Relaxed structures from a DFT study of a free-standing (001) film of 6 cation layers cut from monoclinic (P21/c) ZrO2; at -1.5% biaxial strain, bare

They can include metastable forms, forms that only their symmetry keeps from distorting, and reference structures, such as a clean host or a free molecule. Many lattices were held, and may come from another functional. Learned potentials proposed many of the starting structures, and made any amorphous part.

A bulk crystal (ZrO2), relaxed in r2SCAN+rVV10 with the lattice of the film's plane held:
{"group": "P2_1/c", "cell": {"a": 5.053, "b": 5.155, "c": 5.371, "beta": 98.65}, "sites": [["O", "4e", 0.0717, 0.1654, 0.8449], ["O", "4e", 0.4449, 0.742, 0.9782], ["Zr", "4e", 0.2777, 0.0412, 0.2105]]}

A film (24 O and 12 Zr atoms), relaxed in r2SCAN+rVV10:
36
Lattice="5.0528 0 0 0 5.1551 0 0 0 29.5" pbc="T T F"
O 4.089 1.461 7.018
O 1.366 4.082 7.263
Zr 2.864 0.188 7.935
Zr 0.19 2.723 8.143
O 1.624 1.455 8.759
O 3.707 3.842 9.077
O 4.034 1.227 9.637
O 1.027 3.61 10.023
Zr 2.588 2.376 10.56
Zr 4.859 4.945 10.896
O 1.347 1.044 11.416
O 3.314 3.864 11.861
O 3.729 1.321 12.266
O 0.64 4.126 12.735
Zr 2.216 0.216 13.226
Zr 4.452 2.79 13.596
O 0.972 1.551 14.081
O 2.921 3.885 14.567
O 3.35 1.271 14.933
O 0.246 3.605 15.42
Zr 1.819 2.366 15.904
Zr 4.054 4.94 16.275
O 0.577 1.03 16.765
O 2.541 3.835 17.234
O 2.955 1.293 17.639
O 4.923 4.113 18.085
Zr 1.41 0.212 18.604
Zr 3.681 2.781 18.94
O 0.189 1.548 19.477
O 2.235 3.931 19.863
O 2.563 1.316 20.423
O 4.646 3.703 20.741
Zr 1.027 2.435 21.357
Zr 3.407 4.97 21.565
O 4.904 1.076 22.237
O 2.181 3.697 22.482
